Relaxed structures from a DFT study of these cases:
- an O vacancy with added 2 F near the interface of amorphous Al2O3 on amorphous InGaZnO4
- an O vacancy near the interface of amorphous Al2O3 on amorphous InGaZnO4

They can include metastable forms and reference structures, such as a clean host or a free molecule. Learned potentials proposed many of the starting structures, and made any amorphous part.

A periodic cell (Al52F2Ga20In20O157Zn20), relaxed in HSE06:
271
Lattice="11 0 0 0 11 0 0 0 25.6374" pbc="T T T"
O 7.527 9.538 0.072
Ga 8.313 3.8 0.302
O 0.192 9.882 0.268
In 2.591 3.895 0.484
Zn 6.828 0.233 0.597
O 5.58 7.148 0.554
Zn 3.489 0.516 0.652
Ga 5.625 5.269 1.029
In 0.009 6.058 1.033
O 5.755 3.156 1.132
O 9.027 5.381 1.127
In 3.51 7.484 1.085
O 1.342 7.682 1.106
In 9.232 9.034 1.076
O 3.783 5.362 1.302
O 3.029 2.169 1.643
O 9.096 2.73 1.586
O 3.303 9.79 1.575
Zn 0.019 2.867 1.66
O 0.371 0.931 1.752
Zn 1.429 9.642 1.81
O 0.927 4.5 2.193
O 5.799 0.214 2.324
F 7.648 7.917 2.271
Ga 5.801 2.06 2.543
F 10.042 7.555 2.631
O 8.871 10.483 2.552
O 6.367 5.435 2.779
Zn 8.417 5.648 2.963
O 4.342 7.716 3.037
Ga 10.427 0.226 3.149
In 4.279 9.863 3.438
Ga 2.868 2.026 3.457
Zn 8.881 2.77 3.513
O 0.56 9.735 3.58
O 7.194 1.972 3.726
O 1.373 6.757 3.774
O 4.635 2.634 3.883
In 6.249 7.386 3.87
Zn 5.063 4.674 4.026
Ga 1.444 4.891 3.972
Ga 0.128 7.993 4.112
In 7.387 10.879 4.148
O 2.979 0.36 4.154
O 1.621 3.003 4.326
O 9.34 4.446 4.283
O 10.138 1.417 4.512
Zn 3.207 7.056 4.538
O 3.278 5.091 4.631
O 5.984 9.379 4.583
O 7.991 6.809 4.844
O 3.16 8.851 5.227
Zn 1.798 10.197 5.162
Ga 5.703 2.387 5.517
O 6.244 4.153 5.507
O 8.767 10.071 5.514
Zn 0.129 2.991 5.662
O 5.224 6.765 5.833
O 10.623 8.082 5.798
O 0.856 4.922 5.878
In 8.25 4.961 5.943
O 6.694 0.946 5.955
In 8.59 8.183 6.409
In 9.825 0.52 6.517
In 2.786 4.075 6.452
O 4.173 2.378 6.619
In 4.758 8.592 6.628
Zn 0.195 6.481 6.827
O 0.854 10.715 6.771
O 9.784 2.59 7.07
Zn 2.774 1.003 7.16
O 1.511 2.561 7.202
O 4.343 10.57 7.241
Zn 5.655 5.416 7.294
O 9.267 6.339 7.348
O 6.897 8.806 7.589
O 1.507 7.593 7.713
In 6.487 10.953 7.727
O 7.433 4.4 7.775
O 4.048 4.547 8.03
Ga 0.837 9.275 7.98
O 8.517 0.426 8.195
In 8.15 2.579 8.54
Ga 4.47 2.75 8.592
O 6.141 1.923 8.717
In 0.261 3.036 8.845
O 4.317 8.33 8.75
O 10.164 9.155 8.791
Zn 8.452 5.558 9.025
O 3.404 1.192 9.107
Ga 3.951 10.187 9.068
O 6.019 6.125 9.222
O 2.094 9.795 9.304
Zn 2.44 7.465 9.352
O 0.053 1.128 9.626
In 6.331 8.165 9.612
O 9.449 3.844 9.657
O 5.763 10.35 9.762
O 1.668 3.969 10.015
In 9.47 10.939 10.06
Zn 1.782 0.509 10.159
O 8.318 7.139 10.233
Ga 10.025 7.939 10.232
Ga 4.783 5.329 10.331
O 4.53 3.481 10.39
O 0.488 6.927 10.467
Zn 6.193 1.208 10.594
O 8.138 1.498 10.607
O 3.345 6.504 10.683
Ga 2.861 3.105 11.191
O 9.758 9.389 11.412
In 1.123 5.356 11.645
O 2.207 1.486 11.727
In 9.198 2.862 11.762
O 3.393 9.372 11.877
O 5.489 5.949 12.012
Zn 7.565 6.308 11.996
Ga 4.249 7.547 11.981
O 5.909 8.508 11.97
O 5.273 1.216 12.246
O 10.957 3.683 12.296
O 8.136 4.545 12.418
O 2.821 4.358 12.506
Zn 4.976 10.341 12.459
O 10.132 1.095 12.816
Ga 0.959 1.297 13.058
Ga 9.796 8.95 13.2
O 8.303 7.757 13.271
Ga 2.28 9.095 13.339
Zn 4.361 4.95 13.419
O 3.288 7.337 13.511
O 0.544 8.28 13.494
Ga 5.933 2.054 13.703
O 0.535 5.627 13.7
O 7.782 2.195 13.786
Ga 6.683 8.442 13.783
O 1.553 10.763 13.895
O 5.866 3.859 14.018
Al 0.051 3.997 14.089
Al 7.753 4.067 14.072
O 6.238 10.188 14.095
O 1.009 2.538 14.365
Al 0.626 6.987 14.718
O 9.489 9.939 14.695
In 9.298 1.065 14.807
O 9.434 3.801 14.87
O 7.472 5.576 15.062
O 3.11 9.226 15.111
O 5.731 7.6 15.231
Al 3.65 7.503 15.33
O 5.303 1.455 15.377
O 4.126 5.693 15.363
Al 1.948 10.448 15.63
O 10.203 7.248 15.703
Al 6.169 10.936 15.688
Al 5.827 5.674 15.829
O 1.985 6.772 15.768
O 3.069 3.404 15.861
Al 1.406 2.526 16.11
O 0.665 4.267 16.143
Al 2.459 5.049 16.109
Al 8.626 6.502 16.088
O 7.799 0.339 16.232
Al 9.829 8.983 16.186
O 2.243 0.995 16.321
Al 4.59 2.758 16.425
O 8.162 8.246 16.391
O 0.502 9.663 16.371
O 10.524 1.872 16.49
Al 9.813 3.573 16.685
O 5.743 4.09 16.78
O 5.521 9.75 16.805
Al 6.485 8.205 16.937
O 8.917 5.141 17.219
O 8.068 2.813 17.27
O 3.955 7.666 17.308
O 6.638 6.375 17.373
Al 7.269 4.326 17.632
O 2.742 10.175 17.728
Al 7.875 1.158 17.788
O 4.291 1.932 17.939
O 2.514 5.213 17.879
Al 4.191 9.307 17.863
O 1.53 2.57 18.075
Al 1.01 9.589 18.07
Al 2.632 1.054 18.151
Al 2.719 6.881 18.338
O 10.31 3.512 18.514
O 10.147 9.09 18.467
Al 10.869 1.78 18.627
Al 1.125 4.305 18.621
O 1.356 7.955 18.571
O 6.467 0.529 18.658
O 6.69 8.481 18.723
O 0.843 0.191 18.83
O 9.303 0.803 18.752
O 0.096 5.752 18.886
Al 9.436 5.057 19.203
Al 7.175 6.776 19.155
O 7.441 4.751 19.341
O 8.918 6.846 19.318
Al 10.674 7.439 19.253
Al 5.106 1.509 19.479
Al 9.456 10.281 19.623
O 4.524 9.344 19.651
Al 6.351 9.958 19.799
O 3.32 0.898 19.893
O 3.437 6.738 19.953
O 1.836 4.236 20.34
O 0.416 1.896 20.438
O 5.929 6.386 20.371
O 5.982 2.798 20.458
O 7.974 10.145 20.493
Al 0.935 0.184 20.708
Al 6.135 4.62 20.798
Al 4.816 7.757 20.759
O 5.547 0.352 20.883
O 9.727 4.738 20.938
O 2.039 9.755 20.854
Al 3.722 10.476 20.935
Al 2.914 5.463 21.046
O 0.08 7.489 20.984
O 10.416 10.333 21.057
Al 1.258 2.989 21.458
O 6.166 8.785 21.464
O 4.338 4.545 21.613
Al 6.581 1.656 21.818
Al 0.01 5.8 21.794
Al 1.633 8.165 21.77
O 3.568 8.22 22.018
O 1.777 6.261 22.141
Al 7.564 9.611 22.127
O 8.248 2.338 22.263
O 7.17 4.84 22.319
Al 8.864 4.19 22.392
O 0.947 0.452 22.52
O 2.635 2.452 22.516
O 0.346 3.928 22.61
O 3.817 10.933 22.737
Al 4.111 3.349 22.895
Al 10.564 10.226 22.853
O 6.955 0.096 22.993
O 9.027 9.069 22.978
O 5.581 2.387 23.114
O 9.768 5.957 23.095
Al 2.412 0.833 23.298
O 0.707 8.838 23.281
O 4.993 6.404 23.552
Al 4.097 7.866 23.643
Al 6.552 5.754 23.714
Al 5.305 10.798 23.694
Al 9.236 7.468 23.771
Al 8.666 1.709 23.88
O 9.959 0.516 24.177
O 9.291 3.541 24.226
O 7.539 7.166 24.194
O 5.299 9.103 24.224
Al 0.094 3.848 24.308
O 4.048 3.468 24.661
O 2.772 8.022 24.763
O 2.08 0.479 24.951
Al 5.678 2.598 25
Al 0.992 8.413 25.019
O 6.709 4.627 25.132
O 5.129 0.782 25.182
O 7.461 1.939 25.173
O 1.032 5.053 25.153
Al 6.5 8.22 25.191
O 10.181 7.66 25.279
O 0.55 2.521 25.353
Al 0.378 0.699 25.511

A periodic cell (Al52F2Ga20In20O157Zn20), relaxed in HSE06:
271
Lattice="11 0 0 0 11 0 0 0 25.6374" pbc="T T T"
O 7.546 9.526 0.153
Ga 8.308 3.785 0.253
O 0.223 9.897 0.277
Zn 6.812 0.251 0.522
In 2.61 3.91 0.478
O 5.606 7.142 0.529
Zn 3.596 0.508 0.671
O 9.072 5.37 1.01
O 5.819 3.203 1.136
Ga 5.63 5.277 1.058
In 0.048 6.068 1.051
In 3.559 7.522 1.088
O 1.379 7.684 1.108
In 9.257 9.021 1.159
O 3.785 5.392 1.31
O 3.06 2.192 1.606
O 9.039 2.737 1.585
Zn 10.966 2.871 1.635
O 3.337 9.742 1.556
O 0.395 0.953 1.736
Zn 1.467 9.652 1.808
O 5.6 0.324 2.072
O 0.909 4.467 2.206
F 7.757 7.725 2.335
Ga 5.844 2.066 2.532
F 10.12 7.566 2.689
O 8.936 10.416 2.697
O 6.354 5.479 2.822
Zn 8.348 5.673 2.781
O 4.473 7.755 3.063
Ga 10.478 0.277 3.156
Ga 2.95 2.021 3.409
In 4.454 9.912 3.36
Zn 8.832 2.82 3.517
O 0.596 9.755 3.578
O 7.176 1.886 3.795
O 1.381 6.718 3.769
O 4.689 2.649 3.88
Ga 1.442 4.843 3.967
O 3.091 0.342 4.073
Zn 5.095 4.672 4.051
In 6.314 7.471 4.097
O 9.184 4.575 4.178
Ga 0.216 8.015 4.166
O 10.095 1.515 4.425
O 1.721 2.944 4.356
Zn 3.238 7.045 4.407
O 6.193 9.532 4.413
In 7.703 10.926 4.471
O 3.289 5.083 4.6
Zn 1.866 10.253 5.051
O 7.993 6.999 5.179
O 3.107 8.807 5.201
Ga 5.771 2.337 5.515
Zn 0.136 2.743 5.636
O 6.245 4.138 5.559
O 0.821 4.782 5.822
In 8.279 5.057 5.941
O 10.87 8.092 5.912
O 9.008 10.14 5.891
O 5.161 6.805 5.963
O 6.795 0.969 6.145
In 2.792 3.918 6.325
O 4.174 2.229 6.563
In 8.812 8.217 6.744
Zn 0.39 6.376 6.789
O 1.066 10.666 6.779
In 4.137 8.283 6.936
In 10.016 0.349 7.224
Zn 2.803 0.85 7.15
O 1.51 2.459 7.18
O 9.79 2.456 7.161
Zn 5.652 5.354 7.311
O 9.509 6.237 7.403
O 4.328 10.364 7.377
O 1.916 7.467 7.613
Ga 0.963 9.053 7.729
O 7.495 4.439 7.779
In 6.454 10.827 7.832
O 4.002 4.448 7.944
O 7.073 8.796 7.857
In 8.074 2.561 8.522
Ga 4.4 2.689 8.519
O 10.253 8.924 8.471
O 8.411 0.366 8.592
O 6.072 1.906 8.688
In 0.264 3.015 8.787
Zn 8.589 5.523 9.014
O 3.335 1.137 9.109
O 4.299 8.272 9.056
O 5.937 6.052 9.25
Ga 3.925 10.152 9.245
O 10.921 0.969 9.344
O 2.032 9.659 9.273
O 9.481 3.82 9.64
Zn 2.297 7.537 9.569
In 6.358 8.082 9.669
Zn 1.639 0.415 10
O 1.642 3.904 10.011
O 5.66 10.415 9.977
Ga 10.029 7.971 10.078
O 8.36 7.089 10.212
Ga 4.711 5.26 10.343
O 4.489 3.401 10.358
O 0.492 6.943 10.416
In 9.358 0.252 10.562
Zn 6.017 1.413 10.6
O 7.945 1.788 10.733
O 3.217 6.371 10.777
Ga 2.831 2.991 11.16
O 9.765 9.372 11.307
O 2.071 1.383 11.585
In 1.21 5.342 11.619
In 9.163 3.119 11.699
O 3.414 9.318 11.821
O 5.427 5.892 12.015
Zn 7.512 6.379 11.985
Ga 4.234 7.479 11.984
O 5.933 8.413 11.983
Zn 5.077 10.308 12.247
O 5.182 1.229 12.296
O 10.968 3.695 12.299
O 10.092 1.024 12.516
O 2.816 4.188 12.531
O 8.098 4.661 12.481
Ga 0.903 1.233 12.971
Ga 9.815 8.913 13.108
O 8.304 7.784 13.254
Ga 2.311 9.105 13.308
Zn 4.343 4.852 13.425
O 0.555 8.276 13.433
O 3.262 7.345 13.513
Ga 5.944 2.017 13.721
O 0.597 5.619 13.652
O 7.804 2.201 13.801
Ga 6.685 8.455 13.808
O 1.524 10.744 13.863
O 5.872 3.822 14.036
Al 0.063 4.006 14.1
Al 7.729 4.084 14.102
O 6.266 10.207 14.067
O 0.851 2.416 14.33
O 9.514 9.983 14.568
Al 0.643 6.987 14.663
In 9.29 1.087 14.789
O 9.42 3.84 14.858
O 7.442 5.594 15.073
O 3.086 9.228 15.1
O 5.723 7.612 15.236
O 4.115 5.69 15.34
Al 3.63 7.505 15.327
O 5.326 1.453 15.405
O 10.187 7.258 15.605
Al 1.918 10.439 15.617
Al 6.18 10.927 15.68
O 3.053 3.384 15.8
Al 5.805 5.704 15.847
O 1.968 6.77 15.755
O 0.67 4.252 16.019
Al 9.814 9 16.045
Al 1.377 2.505 16.066
Al 2.447 5.039 16.073
Al 8.626 6.508 16.066
O 7.823 0.313 16.225
O 2.216 0.988 16.298
O 8.17 8.271 16.345
Al 4.581 2.767 16.415
O 0.45 9.677 16.363
O 10.486 1.878 16.467
Al 9.779 3.574 16.673
O 5.72 4.115 16.794
O 5.513 9.749 16.793
Al 6.499 8.225 16.94
O 8.049 2.823 17.242
O 8.919 5.156 17.202
O 3.945 7.662 17.286
O 6.646 6.401 17.374
Al 7.262 4.342 17.63
O 2.713 10.167 17.699
Al 7.879 1.162 17.776
O 2.495 5.203 17.843
Al 4.17 9.309 17.843
O 4.262 1.944 17.925
O 1.509 2.584 18.037
Al 2.609 1.052 18.136
Al 0.971 9.591 18.076
Al 2.709 6.872 18.319
O 10.305 3.525 18.492
O 1.355 7.95 18.542
O 6.46 0.542 18.631
Al 10.866 1.796 18.642
Al 1.136 4.305 18.646
O 10.178 9.107 18.556
O 6.72 8.505 18.713
O 0.847 0.214 18.822
O 9.302 0.827 18.756
O 0.107 5.753 18.895
Al 9.442 5.067 19.211
Al 7.191 6.797 19.155
O 7.457 4.762 19.334
O 8.931 6.852 19.314
Al 10.685 7.449 19.271
Al 5.095 1.519 19.46
O 4.526 9.349 19.625
Al 9.463 10.31 19.648
Al 6.353 9.975 19.79
O 3.31 0.893 19.874
O 3.442 6.741 19.929
O 1.869 4.235 20.333
O 0.436 1.923 20.436
O 5.982 2.813 20.421
O 5.936 6.4 20.351
O 7.973 10.169 20.489
Al 0.947 0.204 20.715
Al 4.821 7.765 20.748
Al 6.136 4.633 20.788
O 2.027 9.755 20.833
O 5.547 0.368 20.862
O 9.745 4.742 20.944
Al 3.713 10.47 20.918
Al 2.929 5.48 21.04
O 0.09 7.492 20.997
O 10.413 10.389 21.083
O 6.172 8.802 21.445
Al 1.292 2.997 21.468
O 4.353 4.565 21.595
Al 6.588 1.676 21.788
Al 0.029 5.804 21.814
Al 1.638 8.177 21.776
O 3.578 8.246 22
O 1.801 6.278 22.136
Al 7.579 9.617 22.119
O 8.258 2.345 22.223
O 7.18 4.864 22.297
Al 8.857 4.192 22.379
O 0.984 0.469 22.525
O 2.671 2.461 22.515
O 0.403 3.965 22.609
O 3.824 10.928 22.708
Al 4.132 3.381 22.888
Al 10.579 10.246 22.868
O 6.972 0.111 22.968
O 9.037 9.076 22.979
O 5.612 2.443 23.077
O 9.793 5.973 23.111
Al 2.447 0.847 23.311
O 0.719 8.852 23.287
O 5.012 6.435 23.502
Al 4.116 7.892 23.63
Al 5.318 10.808 23.649
Al 6.563 5.776 23.701
Al 8.685 1.71 23.84
Al 9.26 7.483 23.793
O 9.976 0.521 24.163
O 9.305 3.539 24.176
O 7.557 7.182 24.188
O 5.335 9.123 24.216
Al 0.103 3.872 24.301
O 4.075 3.514 24.651
O 2.795 8.041 24.753
O 2.13 0.504 24.969
Al 5.706 2.649 24.973
Al 1.015 8.428 25.029
O 5.138 0.834 25.084
O 7.481 1.956 25.131
O 6.708 4.63 25.097
O 1.055 5.059 25.161
Al 6.528 8.232 25.193
O 0.535 2.531 25.338
O 10.198 7.686 25.305
Al 0.421 0.71 25.511
